Relaxed structures: R-3m Cs2O(10-14) on Pm-3m BaSnO3(100)

1 cell of Cs2O(10-14) on 2 of BaSnO3(100), with [1-210] along [010]; the film is strained by +2.9% and −0.8% in the plane and −0.9% along its normal. The learned potential PET-MAD placed the film on the substrate, for up to three pairs of terminations. DFT then relaxed up to 6 Å on each side of the interface, with the rest of the substrate held and the rest of the film rigid, and the same atoms of each slab alone.

The interface (10 Ba, 14 Cs, 37 O and 10 Sn atoms), relaxed in r2SCAN+rVV10:
71
Lattice="4.1233 0 0 0 8.2465 0 0 0 51.84" pbc="T T F"
O 2.059 2.06 6.762
O 2.059 6.183 6.762
Ba 0.001 4.122 6.886
Ba 0.001 8.245 6.886
O 0 2.06 8.822
Sn 2.061 2.059 8.801
O 2.062 4.122 8.822
O 0 6.183 8.822
Sn 2.061 6.183 8.801
O 2.062 8.245 8.822
O 2.061 2.062 10.871
Ba 4.121 4.12 10.9
O 2.061 6.185 10.871
Ba 4.121 8.244 10.9
O 2.062 0 12.935
O 0 2.062 12.935
Sn 2.062 2.062 12.935
O 2.062 4.123 12.935
O 0 6.185 12.935
Sn 2.062 6.185 12.935
Ba 0 0 14.996
O 2.062 2.062 14.996
Ba 0 4.123 14.996
O 2.062 6.185 14.996
O 2.062 0 17.058
O 0 2.062 17.058
Sn 2.062 2.062 17.058
O 2.062 4.123 17.058
O 0 6.185 17.058
Sn 2.062 6.185 17.058
Ba 0 0 19.12
O 2.062 2.062 19.12
Ba 0 4.123 19.12
O 2.062 6.185 19.12
O 2.062 0.008 21.182
O 0 2.063 21.199
Sn 2.062 2.061 21.196
O 2.062 4.116 21.188
O 0 6.184 21.16
Sn 2.062 6.186 21.153
O 2.062 6.196 23.181
Ba 0 0.069 23.271
O 2.062 2.055 23.293
Ba 0 4.054 23.271
Sn 2.062 6.184 25.15
O 0 2.047 25.212
O 2.062 4.199 25.315
Sn 2.062 2.07 25.431
O 0 6.201 25.414
O 2.062 8.165 25.362
O 2.062 2.047 27.424
Cs 0 0.069 27.594
Cs 0.001 4.108 27.64
Cs 2.061 2.32 30.407
O 0.001 4.146 30.741
Cs 2.063 6.094 30.678
Cs 4.122 0.121 33.514
Cs 0.003 4.551 33.499
O 2.061 6.462 33.511
O 0 0.43 36.369
Cs 2.061 2.336 36.372
Cs 2.064 6.765 36.357
Cs 0.003 0.733 39.215
O 2.061 2.644 39.227
Cs 4.122 4.55 39.23
Cs 2.061 6.815 41.876
Cs 2.064 2.921 42.085
O 4.121 4.849 42.128
O 2.053 7.703 44.466
Cs 0.006 5.665 44.85
Cs 4.113 1.091 45.108

The strained slab of R-3m Cs2O(10-14) alone (14 Cs and 7 O atoms), relaxed in r2SCAN+rVV10:
21
Lattice="4.1233 0 0 0 8.2465 0 0 0 30.72" pbc="T T F"
Cs 4.105 8.226 6.646
Cs 4.113 3.651 6.885
O 2.044 1.62 7.212
O 4.118 4.419 9.595
Cs 2.055 6.351 9.645
Cs 2.057 2.466 9.858
Cs 4.118 0.279 12.506
Cs 4.122 4.709 12.492
O 2.057 6.62 12.504
Cs 2.06 6.923 15.35
O 4.119 0.588 15.362
Cs 2.057 2.494 15.364
Cs 4.122 0.891 18.208
O 2.057 2.803 18.22
Cs 4.118 4.708 18.223
Cs 2.057 6.973 20.869
Cs 2.06 3.079 21.078
O 4.117 5.007 21.121
O 2.049 7.861 23.459
Cs 0.002 5.824 23.843
Cs 4.109 1.249 24.1

The interface (10 Ba, 14 Cs, 37 O and 10 Sn atoms), relaxed in r2SCAN+rVV10:
71
Lattice="4.1233 0 0 0 8.2465 0 0 0 51.84" pbc="T T F"
O 4.122 2.059 6.541
O 2.064 4.122 6.541
O 4.122 6.182 6.541
O 2.064 8.245 6.541
Sn 2.06 2.06 6.56
Sn 2.06 6.184 6.56
Ba 4.122 4.12 8.532
Ba 4.122 8.243 8.532
O 2.062 2.061 8.586
O 2.062 6.184 8.586
O 0.001 2.061 10.642
Sn 2.062 2.06 10.648
O 2.064 4.122 10.642
O 0.001 6.184 10.642
Sn 2.062 6.183 10.648
O 2.064 8.245 10.642
Ba 0 0 12.702
O 2.062 2.062 12.702
Ba 0 4.123 12.702
O 2.062 6.185 12.702
O 2.062 0 14.764
O 0 2.062 14.764
Sn 2.062 2.062 14.764
O 2.062 4.123 14.764
O 0 6.185 14.764
Sn 2.062 6.185 14.764
Ba 0 0 16.826
O 2.062 2.062 16.826
Ba 0 4.123 16.826
O 2.062 6.185 16.826
O 2.062 0 18.887
O 0 2.062 18.887
Sn 2.062 2.062 18.887
O 2.062 4.123 18.887
O 0 6.185 18.887
Sn 2.062 6.185 18.887
Ba 0 0.001 20.916
O 2.062 2.082 20.948
Ba 0 4.122 20.938
O 2.062 6.165 20.945
O 2.062 0.003 22.951
O 0 2.036 22.999
Sn 2.062 2.071 23.023
O 2.061 4.12 23.035
O 0 6.212 22.981
Sn 2.061 6.174 23.014
Ba 4.123 8.238 24.829
O 2.061 1.981 25.078
Ba 4.123 4.125 25.053
O 2.062 6.266 25.056
O 4.122 4.021 27.682
Cs 2.061 2.179 27.872
Cs 2.059 6.039 27.92
Cs 4.12 4.376 30.726
Cs 4.122 8.183 30.906
O 2.059 6.241 30.953
O 4.121 0.265 33.74
Cs 2.058 2.17 33.742
Cs 2.062 6.599 33.727
Cs 0 0.567 36.586
O 2.059 2.479 36.598
Cs 4.12 4.384 36.6
Cs 2.062 2.782 39.444
O 4.121 4.693 39.456
Cs 2.058 6.599 39.458
Cs 4.12 0.617 42.104
Cs 0 4.97 42.313
O 2.057 6.898 42.356
O 4.112 1.505 44.694
Cs 2.066 7.714 45.078
Cs 2.049 3.14 45.336
